Relaxed structures from a DFT study of these cases:
- the reaction Co* + 2 Hacac(g) → Co vacancy holding 2 H + Co(acac)2(g) at a top Co atom (originally bonded to 5 O) on bare CoO(100)
- a top Co atom (originally bonded to 5 O) carrying 2 acac (the surface has 2 H on its O atoms) on bare CoO(100)
- a top Co atom (originally bonded to 5 O) carrying 1 acac (the surface has 1 H on its O atoms) on bare CoO(100)
- the etch reaction CoO(s) + 2 Hacac(g) → Co(acac)2(g) + H2O(g) of bulk CoO (Fm-3m)
- the reaction Co(acac)2* + 2 H* (on O) → Co vacancy holding 2 H + Co(acac)2(g) at a top Co atom (originally bonded to 5 O) on bare CoO(100)
- the reaction Co(acac)* + Hacac(g) → Co(acac)2* + H* (on O) at a top Co atom (originally bonded to 5 O) on bare CoO(100)

They can include metastable forms and reference structures, such as a clean host or a free molecule. Learned potentials proposed many of the starting structures, and made any amorphous part.

A slab (C10Co64H16O68), relaxed in r2SCAN+rVV10 with the first 32 atoms held:
158
Lattice="11.9444 0 0 2.9861 11.9028 0 0 0 25" pbc="T T F"
Co 1.493 1.45 6.023
Co 4.479 1.45 6.024
Co 7.465 1.45 6.023
Co 10.451 1.45 6.024
O 2.986 2.96 6
O 5.972 2.96 6
O 8.958 2.96 6
O 11.944 2.96 6
Co 1.493 4.425 6.023
Co 4.479 4.425 6.024
Co 7.465 4.425 6.024
Co 10.452 4.425 6.024
O 2.986 5.935 6
O 5.972 5.935 6
O 8.958 5.935 6
O 11.944 5.935 6
Co 4.479 7.401 6.023
Co 7.465 7.401 6.024
Co 10.451 7.401 6.024
Co 13.438 7.401 6.024
O 2.986 8.911 6
O 5.972 8.911 6
O 8.958 8.911 6
O 11.944 8.911 6
Co 4.479 10.377 6.023
Co 7.465 10.377 6.024
Co 10.451 10.377 6.023
Co 13.438 10.377 6.024
O 2.986 11.887 6
O 5.972 11.887 6
O 8.958 11.887 6
O 11.944 11.887 6
Co 2.991 0.024 8.091
Co 5.97 0.016 8.094
Co 8.954 0.027 8.089
Co 11.946 0.026 8.088
O 1.502 1.526 8.123
O 4.473 1.522 8.127
O 7.457 1.522 8.11
O 10.453 1.529 8.115
Co 2.982 3.005 8.113
Co 5.968 3.003 8.104
Co 8.957 3.006 8.096
Co 11.952 3.008 8.11
O 1.493 4.482 8.122
O 4.477 4.469 8.129
O 7.461 4.492 8.12
O 10.461 4.494 8.126
Co 2.986 5.979 8.096
Co 5.957 5.975 8.103
Co 8.96 5.972 8.097
Co 11.958 5.97 8.117
O 10.462 7.45 8.125
O 4.48 7.465 8.124
O 7.461 7.457 8.117
O 13.425 7.476 8.124
Co 2.996 8.944 8.098
Co 5.962 8.934 8.111
Co 8.962 8.944 8.091
Co 11.944 8.951 8.104
O 4.487 10.444 8.105
O 7.46 10.43 8.117
O 10.451 10.441 8.104
O 13.441 10.446 8.107
O 2.979 5.979 10.149
O 2.999 0.031 10.187
O 5.984 0.002 10.187
O 11.932 0.027 10.169
O 8.938 0.059 10.179
Co 1.482 1.522 10.218
Co 4.492 1.518 10.219
Co 7.455 1.521 10.208
Co 10.452 1.529 10.206
O 5.96 3.013 10.225
O 8.954 3.002 10.208
O 11.976 3.04 10.24
Co 4.428 4.519 10.238
Co 7.454 4.497 10.223
Co 10.464 4.503 10.233
O 5.947 5.969 10.219
O 8.955 5.97 10.197
Co 7.472 7.469 10.212
Co 10.477 7.473 10.22
Co 13.465 7.456 10.222
O 5.965 8.92 10.225
O 8.962 8.947 10.185
O 3.028 8.973 10.195
O 11.934 8.983 10.208
Co 7.458 10.425 10.217
Co 10.461 10.436 10.218
Co 13.412 10.45 10.19
Co 4.502 10.453 10.191
O 2.967 3.031 10.317
Co 1.548 4.538 10.267
O 11.972 5.953 10.287
Co 4.433 7.419 10.322
O 13.413 7.678 12.205
Co 2.983 9.187 12.224
Co 2.988 0.028 12.282
Co 5.988 0.026 12.277
Co 8.936 0.095 12.284
Co 11.912 0.095 12.267
O 4.545 1.43 12.278
O 1.425 1.457 12.274
O 7.49 1.533 12.347
O 10.408 1.569 12.328
Co 6.111 2.968 12.339
Co 11.808 2.992 12.349
Co 8.96 3.084 12.283
O 4.673 4.387 12.341
O 7.494 4.531 12.339
O 10.425 4.543 12.344
Co 8.99 6.045 12.292
Co 6.061 6.065 12.272
O 7.51 7.491 12.322
O 10.45 7.513 12.287
Co 5.942 9.001 12.322
Co 8.956 9.001 12.269
O 7.454 10.421 12.317
O 4.501 10.503 12.289
O 10.437 10.48 12.335
O 13.402 10.594 12.254
Co 2.982 2.78 12.374
Co 11.963 6.055 12.379
Co 11.927 9.032 12.43
O 4.551 7.506 12.464
O 1.34 4.374 12.553
H 4.147 4.724 13.095
H 1.716 4.543 13.433
Co 2.815 7.029 13.447
O 3.028 2.78 14.352
O 3.356 5.452 14.422
O 12.673 6.506 14.418
O 2.662 8.779 14.461
C 11.904 7.428 14.824
C 13.537 9.37 14.834
H 14.578 11.235 14.819
H 4.75 0.861 14.933
H 10.248 6.078 14.851
C 12.246 8.804 14.893
H 9.787 7.791 15.078
H 12.818 11.392 15.096
C 3.913 2.777 15.253
H 5.341 7.004 15.323
C 10.534 7.029 15.303
H 11.472 9.459 15.278
C 13.704 10.789 15.297
C 4.166 5.236 15.396
C 4.337 1.431 15.772
C 4.495 3.944 15.796
H 3.456 0.887 16.119
C 4.762 6.437 16.061
H 10.567 6.896 16.389
H 3.959 7.1 16.393
H 13.877 10.792 16.378
H 5.073 1.49 16.573
H 5.208 3.83 16.601
H 5.401 6.177 16.902

A slab (C10Co64H16O68), relaxed in r2SCAN+rVV10 with the first 32 atoms held:
158
Lattice="11.9444 0 0 2.9861 11.9028 0 0 0 25" pbc="T T F"
Co 1.493 1.45 6.023
Co 4.479 1.45 6.024
Co 7.465 1.45 6.023
Co 10.451 1.45 6.024
O 2.986 2.96 6
O 5.972 2.96 6
O 8.958 2.96 6
O 11.944 2.96 6
Co 1.493 4.425 6.023
Co 4.479 4.425 6.024
Co 7.465 4.425 6.024
Co 10.452 4.425 6.024
O 2.986 5.935 6
O 5.972 5.935 6
O 8.958 5.935 6
O 11.944 5.935 6
Co 4.479 7.401 6.023
Co 7.465 7.401 6.024
Co 10.451 7.401 6.024
Co 13.438 7.401 6.024
O 2.986 8.911 6
O 5.972 8.911 6
O 8.958 8.911 6
O 11.944 8.911 6
Co 4.479 10.377 6.023
Co 7.465 10.377 6.024
Co 10.451 10.377 6.023
Co 13.438 10.377 6.024
O 2.986 11.887 6
O 5.972 11.887 6
O 8.958 11.887 6
O 11.944 11.887 6
Co 2.985 0.022 8.085
Co 5.975 0.017 8.088
Co 8.959 0.027 8.092
Co 11.94 0.027 8.092
O 1.488 1.512 8.111
O 4.482 1.515 8.107
O 7.465 1.515 8.107
O 10.454 1.523 8.117
Co 2.981 3.004 8.094
Co 5.978 3.002 8.104
Co 8.958 3.006 8.096
Co 11.951 3.011 8.106
O 1.488 4.486 8.13
O 4.489 4.481 8.123
O 7.46 4.5 8.123
O 10.457 4.497 8.12
Co 2.983 5.976 8.091
Co 5.962 5.98 8.114
Co 8.958 5.976 8.098
Co 11.961 5.975 8.109
O 4.476 7.479 8.117
O 7.458 7.461 8.126
O 10.462 7.458 8.124
O 13.44 7.488 8.123
Co 2.987 8.943 8.12
Co 5.96 8.939 8.112
Co 8.958 8.94 8.092
Co 11.951 8.944 8.108
O 4.461 10.432 8.125
O 7.456 10.429 8.111
O 10.459 10.432 8.109
O 13.448 10.435 8.129
O 2.983 6.001 10.136
O 3.009 0.027 10.166
O 5.985 0.008 10.18
O 8.938 0.043 10.188
O 11.933 0.034 10.193
Co 1.481 1.516 10.201
Co 4.504 1.525 10.189
Co 7.461 1.532 10.212
Co 10.457 1.536 10.217
O 2.963 2.985 10.205
O 5.99 3.001 10.219
O 8.968 2.999 10.198
O 11.962 3.044 10.226
Co 4.444 4.518 10.217
Co 7.447 4.493 10.226
Co 10.462 4.496 10.221
O 8.965 5.96 10.196
O 11.97 6.004 10.236
Co 7.445 7.463 10.234
Co 10.455 7.472 10.226
O 5.929 8.928 10.235
O 8.954 8.948 10.185
O 11.959 8.949 10.228
Co 7.464 10.432 10.2
Co 10.451 10.442 10.206
Co 4.489 10.452 10.205
Co 13.419 10.457 10.217
Co 1.549 4.533 10.298
O 5.942 6.019 10.258
Co 4.43 7.439 10.281
Co 13.475 7.449 10.27
O 2.989 8.942 10.34
O 4.529 4.36 12.213
Co 3.003 0.064 12.258
Co 5.999 0.064 12.267
Co 8.952 0.144 12.284
Co 11.929 0.131 12.29
O 4.505 1.449 12.267
O 1.468 1.511 12.299
O 7.481 1.546 12.34
O 10.456 1.601 12.328
Co 2.981 2.857 12.259
Co 8.958 3.081 12.286
Co 11.942 3.063 12.338
O 7.492 4.514 12.305
Co 11.894 5.946 12.285
Co 8.939 6.05 12.283
O 7.478 7.491 12.317
O 10.402 7.51 12.315
Co 8.954 8.981 12.288
Co 6.061 9.087 12.332
Co 11.838 9.103 12.324
O 7.51 10.461 12.305
O 10.422 10.497 12.333
O 4.546 10.571 12.263
O 13.367 10.595 12.286
Co 5.99 2.985 12.423
O 10.436 4.532 12.355
Co 5.976 5.959 12.373
O 13.18 7.589 12.385
Co 2.995 9.268 12.368
O 1.467 4.461 12.46
O 4.667 7.631 12.527
H 13.769 7.345 13.126
H 4.257 7.506 13.399
Co 3.194 5.01 13.476
O 2.974 9.222 14.327
O 5.232 5.528 14.441
O 2.627 6.581 14.442
O 3.327 3.253 14.487
H 3.359 0.794 14.844
C 6.01 4.615 14.847
C 4.397 2.662 14.856
C 5.685 3.235 14.914
H 7.659 5.975 14.864
H 13.209 11.155 14.925
H 5.121 0.64 15.11
H 8.127 4.269 15.132
C 4.235 1.242 15.317
H 6.465 2.585 15.296
C 7.373 5.031 15.331
C 14.069 9.255 15.265
H 12.649 5.035 15.476
C 1.878 6.805 15.458
C 13.67 10.617 15.76
C 13.516 8.104 15.861
H 14.566 11.175 16.039
C 13.269 5.612 16.171
H 4.069 1.237 16.399
H 7.324 5.189 16.414
H 2.149 4.955 16.462
H 12.979 10.582 16.6
H 12.843 8.233 16.697
H 12.681 5.881 17.046

A slab (Co63H2O64, net moment 3 μB), relaxed in r2SCAN+rVV10 with the first 32 atoms held:
129
Lattice="11.9444 0 0 2.9861 11.9028 0 0 0 25" pbc="T T F"
Co 1.493 1.45 6.023
Co 4.479 1.45 6.024
Co 7.465 1.45 6.023
Co 10.451 1.45 6.024
O 2.986 2.96 6
O 5.972 2.96 6
O 8.958 2.96 6
O 11.944 2.96 6
Co 1.493 4.425 6.023
Co 4.479 4.425 6.024
Co 7.465 4.425 6.024
Co 10.452 4.425 6.024
O 2.986 5.935 6
O 5.972 5.935 6
O 8.958 5.935 6
O 11.944 5.935 6
Co 4.479 7.401 6.023
Co 7.465 7.401 6.024
Co 10.451 7.401 6.024
Co 13.438 7.401 6.024
O 2.986 8.911 6
O 5.972 8.911 6
O 8.958 8.911 6
O 11.944 8.911 6
Co 4.479 10.377 6.023
Co 7.465 10.377 6.024
Co 10.451 10.377 6.023
Co 13.438 10.377 6.024
O 2.986 11.887 6
O 5.972 11.887 6
O 8.958 11.887 6
O 11.944 11.887 6
Co 0.006 0.025 8.098
Co 2.987 0.028 8.096
Co 5.967 0.018 8.096
Co 8.958 0.02 8.09
O 1.499 1.519 8.121
O 4.476 1.513 8.12
O 7.461 1.507 8.109
O 10.453 1.513 8.111
Co 2.989 3.008 8.111
Co 5.965 2.998 8.101
Co 8.957 2.993 8.09
Co 11.953 3.002 8.101
O 1.486 4.486 8.132
O 4.49 4.484 8.132
O 7.463 4.495 8.119
O 10.451 4.497 8.117
Co 2.988 5.969 8.089
Co 5.958 5.974 8.103
Co 8.956 5.979 8.097
Co 11.957 5.975 8.1
O 4.489 7.478 8.107
O 7.461 7.462 8.126
O 10.451 7.464 8.122
O 13.43 7.478 8.107
Co 2.989 8.946 8.101
Co 5.962 8.944 8.113
Co 8.955 8.946 8.093
Co 11.953 8.943 8.111
O 4.48 10.443 8.121
O 7.459 10.427 8.124
O 10.452 10.426 8.121
O 13.442 10.441 8.119
O 2.988 5.992 10.121
O 0.009 0.033 10.2
O 3 0.036 10.2
O 5.97 0.003 10.197
O 8.949 0.025 10.188
Co 1.507 1.546 10.23
Co 4.481 1.531 10.235
Co 7.456 1.501 10.211
Co 10.46 1.512 10.208
O 2.996 3.012 10.242
O 5.981 3.001 10.199
O 8.958 2.981 10.187
O 11.943 3.018 10.195
Co 7.475 4.462 10.203
Co 10.437 4.469 10.199
O 5.949 6.02 10.224
O 8.954 5.977 10.213
O 11.955 6.027 10.213
Co 7.45 7.468 10.229
Co 10.456 7.471 10.223
O 5.937 8.941 10.247
O 8.952 8.933 10.215
O 11.974 8.942 10.238
O 2.992 8.952 10.219
Co 7.453 10.447 10.22
Co 10.456 10.44 10.214
Co 4.499 10.462 10.222
Co 13.429 10.453 10.216
Co 1.528 4.542 10.3
Co 4.445 4.531 10.305
Co 4.431 7.438 10.261
Co 13.487 7.438 10.251
Co 6.087 5.819 12.244
Co 11.81 5.854 12.239
Co 5.956 0.047 12.295
Co 2.983 0.13 12.3
Co 8.962 0.071 12.286
Co 11.975 0.141 12.297
O 4.481 1.5 12.331
O 7.471 1.49 12.317
O 10.458 1.544 12.312
O 1.523 1.594 12.332
Co 5.983 2.959 12.32
Co 8.955 2.984 12.314
Co 11.923 3.012 12.316
Co 2.968 3.202 12.321
O 7.536 4.435 12.342
O 1.313 4.477 12.348
O 10.363 4.465 12.34
Co 8.945 5.955 12.32
Co 8.955 8.935 12.262
Co 6.099 9.021 12.348
Co 11.821 9.017 12.337
Co 2.99 9.231 12.274
O 7.495 10.433 12.327
O 10.427 10.443 12.316
O 4.511 10.575 12.323
O 13.412 10.551 12.306
O 4.645 4.428 12.358
O 7.439 7.414 12.356
O 10.462 7.437 12.353
O 13.438 7.74 12.391
O 4.483 7.756 12.412
H 1.775 7.022 12.975
H 4.224 7.057 13.028

A slab (Co63H2O64, net moment 3 μB), relaxed in r2SCAN+rVV10 with the first 32 atoms held:
129
Lattice="11.9444 0 0 2.9861 11.9028 0 0 0 25" pbc="T T F"
Co 1.493 1.45 6.023
Co 4.479 1.45 6.024
Co 7.465 1.45 6.023
Co 10.451 1.45 6.024
O 2.986 2.96 6
O 5.972 2.96 6
O 8.958 2.96 6
O 11.944 2.96 6
Co 1.493 4.425 6.023
Co 4.479 4.425 6.024
Co 7.465 4.425 6.024
Co 10.452 4.425 6.024
O 2.986 5.935 6
O 5.972 5.935 6
O 8.958 5.935 6
O 11.944 5.935 6
Co 4.479 7.401 6.023
Co 7.465 7.401 6.024
Co 10.451 7.401 6.024
Co 13.438 7.401 6.024
O 2.986 8.911 6
O 5.972 8.911 6
O 8.958 8.911 6
O 11.944 8.911 6
Co 4.479 10.377 6.023
Co 7.465 10.377 6.024
Co 10.451 10.377 6.023
Co 13.438 10.377 6.024
O 2.986 11.887 6
O 5.972 11.887 6
O 8.958 11.887 6
O 11.944 11.887 6
Co 0.007 0.025 8.098
Co 2.987 0.028 8.096
Co 5.967 0.019 8.096
Co 8.958 0.02 8.09
O 1.5 1.519 8.121
O 4.477 1.513 8.122
O 7.46 1.508 8.111
O 10.454 1.514 8.112
Co 2.989 3.008 8.111
Co 5.965 2.998 8.101
Co 8.957 2.993 8.089
Co 11.953 3.002 8.1
O 1.486 4.485 8.133
O 4.49 4.483 8.134
O 7.463 4.495 8.12
O 10.45 4.497 8.119
Co 2.987 5.97 8.088
Co 5.958 5.974 8.102
Co 8.956 5.979 8.097
Co 11.957 5.975 8.1
O 4.488 7.476 8.109
O 7.461 7.462 8.126
O 10.45 7.464 8.123
O 13.43 7.478 8.107
Co 2.989 8.946 8.1
Co 5.962 8.944 8.113
Co 8.955 8.946 8.093
Co 11.954 8.943 8.11
O 4.481 10.443 8.121
O 7.46 10.427 8.124
O 10.452 10.427 8.122
O 13.442 10.443 8.12
O 2.987 5.993 10.121
O 0.01 0.032 10.201
O 3 0.036 10.201
O 5.97 0.004 10.198
O 8.948 0.025 10.189
Co 1.506 1.545 10.23
Co 4.48 1.531 10.235
Co 7.456 1.502 10.211
Co 10.46 1.511 10.208
O 2.996 3.011 10.242
O 5.981 3.001 10.2
O 8.956 2.982 10.187
O 11.942 3.018 10.195
Co 7.473 4.463 10.202
Co 10.437 4.469 10.199
O 5.951 6.019 10.222
O 8.953 5.977 10.213
O 11.956 6.028 10.213
Co 13.488 7.439 10.249
Co 7.449 7.469 10.228
Co 10.457 7.472 10.222
O 2.993 8.95 10.216
O 5.939 8.941 10.246
O 8.954 8.934 10.215
O 11.976 8.941 10.238
Co 7.453 10.447 10.22
Co 10.457 10.44 10.214
Co 4.5 10.461 10.221
Co 13.429 10.452 10.215
Co 1.528 4.543 10.3
Co 4.444 4.532 10.305
Co 4.43 7.437 10.254
Co 6.085 5.824 12.243
Co 11.809 5.853 12.237
Co 5.956 0.049 12.295
Co 2.983 0.129 12.3
Co 8.962 0.071 12.286
Co 11.974 0.139 12.297
O 4.481 1.502 12.332
O 7.469 1.491 12.318
O 10.456 1.544 12.312
O 1.522 1.59 12.332
Co 5.982 2.962 12.319
Co 8.953 2.985 12.314
Co 11.922 3.011 12.316
Co 2.969 3.202 12.321
O 7.534 4.437 12.342
O 1.312 4.476 12.348
O 10.361 4.464 12.34
Co 8.944 5.957 12.319
Co 8.956 8.937 12.262
Co 6.096 9.024 12.347
Co 11.823 9.016 12.336
Co 2.992 9.227 12.268
O 7.496 10.436 12.327
O 10.428 10.443 12.316
O 4.514 10.569 12.324
O 13.415 10.552 12.306
O 4.644 4.43 12.357
O 7.44 7.419 12.356
O 10.464 7.438 12.352
O 4.485 7.745 12.398
O 13.441 7.741 12.39
H 1.773 7.02 12.973
H 4.213 7.05 13.013
